Relaxed structures from a DFT study of a free-standing (01-12) film of 8 cation layers cut from α (corundum, R-3c) Al2O3; indexed on a 4.8 × 4.8 × 13.0 Å cell, with 1 × (O replaced by 2 F) on each face per 24 Å² cell

They can include metastable forms, forms that only their symmetry keeps from distorting, and reference structures, such as a clean host or a free molecule. Many lattices were held, and may come from another functional. Learned potentials proposed many of the starting structures, and made any amorphous part.

A film (16 Al, 4 F and 22 O atoms), relaxed in r2SCAN+rVV10:
42
Lattice="4.7496 0 0 0 5.1177 0 0 0 29.3" pbc="T T F"
F 1.67 4.831 6.98
F 3.924 0.371 8.402
O 3.155 2.904 8.435
Al 2.301 4.554 8.489
Al 4.668 2.128 8.853
O 1.365 1.006 9.334
O 0.897 3.568 9.373
Al 2.365 2.452 10.092
Al 4.742 4.969 10.187
O 3.998 1.635 10.531
O 3.097 4.242 10.519
O 1.639 2.511 11.82
O 0.737 5.07 11.852
Al 0.003 1.741 12.219
Al 2.386 4.301 12.195
O 3.301 0.625 12.927
O 3.833 3.183 12.919
Al 2.38 2.071 13.616
Al 0.004 4.627 13.627
O 0.736 1.3 13.976
O 1.652 3.855 13.97
O 3.112 2.155 15.323
O 4.028 4.718 15.329
Al 0.007 1.384 15.683
Al 2.38 3.945 15.672
O 1.46 0.272 16.38
O 0.928 2.829 16.373
Al 2.38 1.714 17.08
Al 0.013 4.271 17.105
O 3.114 3.503 17.447
O 4.016 0.944 17.48
O 1.627 1.82 18.768
O 0.725 4.331 18.781
Al 2.372 3.604 19.112
Al 4.743 1.004 19.207
O 3.275 5.005 19.927
O 3.744 2.45 19.964
Al 2.298 1.328 20.446
Al 4.682 4.02 20.809
O 0.785 0.552 20.864
F 1.556 3.084 20.897
F 4.058 3.74 22.32

A film (16 Al, 4 F and 22 O atoms), relaxed in r2SCAN+rVV10:
42
Lattice="4.7496 0 0 0 5.1177 0 0 0 29.3" pbc="T T F"
F 0.711 2.245 6.985
O 3.974 0.325 8.442
F 3.206 2.91 8.408
Al 0.079 1.974 8.496
Al 2.461 4.667 8.86
O 1.015 3.544 9.339
O 1.483 0.989 9.38
Al 0.015 4.99 10.099
Al 2.388 2.389 10.194
O 4.033 1.661 10.526
O 3.131 4.172 10.537
O 0.741 5.047 11.827
O 1.644 2.489 11.859
Al 4.744 1.719 12.203
Al 2.377 4.277 12.226
O 3.297 0.601 12.928
O 3.829 3.161 12.934
Al 2.377 2.047 13.635
Al 0 4.606 13.626
O 0.729 1.273 13.979
O 1.645 3.836 13.984
O 3.105 2.139 15.339
O 4.021 4.687 15.332
Al 0.003 1.355 15.684
Al 2.375 3.927 15.69
O 1.454 0.248 16.381
O 0.922 2.805 16.393
Al 2.374 1.698 17.095
Al 0.006 4.239 17.111
O 4.013 0.916 17.448
O 3.104 3.489 17.498
O 1.652 1.716 18.763
O 0.732 4.361 18.811
Al 0.001 0.963 19.117
Al 2.379 3.639 19.219
O 3.89 2.396 19.912
O 3.365 5.049 19.987
Al 2.392 1.445 20.461
O 1.679 3.049 20.835
Al 0.049 3.769 20.783
F 0.914 0.534 20.95
F 4.169 3.809 22.315

A film (16 Al, 4 F and 22 O atoms), relaxed in r2SCAN+rVV10:
42
Lattice="4.7496 0 0 0 5.1177 0 0 0 29.3" pbc="T T F"
F 1.792 4.72 6.992
F 3.285 2.879 8.358
O 4.05 0.363 8.474
Al 2.42 4.762 8.524
Al 0.014 1.967 8.848
O 0.987 3.482 9.322
O 1.512 1.017 9.396
Al 0.001 4.892 10.09
Al 2.373 2.45 10.192
O 4.024 1.696 10.546
O 3.104 4.17 10.499
O 0.726 5.041 11.811
O 1.635 2.496 11.861
Al 4.746 1.713 12.214
Al 2.378 4.291 12.198
O 3.294 0.608 12.917
O 3.826 3.164 12.927
Al 2.374 2.059 13.624
Al 4.747 4.601 13.62
O 0.728 1.273 13.97
O 1.644 3.843 13.976
O 3.103 2.143 15.33
O 4.019 4.691 15.324
Al 0 1.358 15.676
Al 2.372 3.933 15.68
O 1.451 0.252 16.373
O 0.919 2.809 16.383
Al 2.372 1.703 17.087
Al 0.004 4.243 17.103
O 4.01 0.92 17.44
O 3.102 3.493 17.49
O 1.649 1.72 18.755
O 0.73 4.365 18.802
Al 4.748 0.968 19.108
Al 2.377 3.643 19.211
O 3.888 2.4 19.904
O 3.363 5.053 19.979
Al 2.39 1.449 20.453
O 1.676 3.053 20.827
Al 0.047 3.773 20.776
F 0.912 0.538 20.942
F 4.168 3.812 22.308
